Relaxed point defects in Hf2Sc4C5 (C2/m)

Each is one defect in a periodic cell, named by the atoms that it adds and removes. Nearby atoms may have rearranged, and its site needn't be the most stable one. Unless it was free, the lattice is the bulk crystal's, which may come from another functional.

O in place of one C atom (C24Hf10OSc20, net moment 1.4 μB), relaxed in PBEsol:
55
Lattice="-7.7207 0 5.337 6.5657 4.9971 5.3254 -13.1314 0 -10.6508" pbc="T T T"
C -11.295 0.014 -7.991
Sc -10.389 1.809 -6.684
C -12.3 1.622 -5.34
C -6.562 1.614 -5.318
C -9.421 3.399 -5.304
Sc -8.453 1.813 -3.953
Sc -5.588 3.199 -3.964
Hf -17.23 0.003 -3.86
Hf -11.509 0.001 -3.856
Hf -5.814 0.002 -3.868
Sc -14.163 1.799 -3.941
Sc -11.31 3.195 -3.95
Hf -8.685 4.976 -3.897
C -10.42 1.58 -2.663
C -4.708 1.581 -2.652
C -13.277 3.423 -2.653
C -7.564 3.459 -2.658
C -16.138 1.582 -2.639
Hf -3.619 0.001 -1.459
Hf -15.042 0.001 -1.438
Hf -9.314 0.002 -1.447
Sc -12.399 1.811 -1.358
Sc -6.676 1.814 -1.363
Sc -9.54 3.199 -1.351
Sc -3.818 3.196 -1.365
Hf -6.445 4.977 -1.419
Sc -15.254 3.201 -1.35
C -8.566 1.614 0.003
C -2.829 1.621 0.025
C -11.424 3.387 0.011
C -5.708 3.399 -0.011
C -0.01 3.362 0.024
Sc -10.45 1.811 1.38
Sc -4.74 1.811 1.369
Sc 1.011 1.809 1.351
Sc -7.595 3.201 1.371
Sc -1.873 3.18 1.374
Hf -7.808 0.001 1.461
C -3.834 0.014 2.675
C -6.711 1.581 2.661
O -0.999 1.656 2.669
C -9.572 3.423 2.674
C -3.832 3.402 2.666
C 1.835 3.402 2.67
C -6.704 4.993 2.682
C -0.998 4.976 2.668
Hf -5.619 0.003 3.881
Sc -8.686 1.799 3.963
Sc -3.007 1.809 3.984
Sc -5.839 3.19 3.961
Sc -0.124 3.178 3.961
C -4.859 1.626 5.337
C -1.986 3.361 5.312
Sc -3.879 3.19 6.711
C -3.013 4.993 7.991
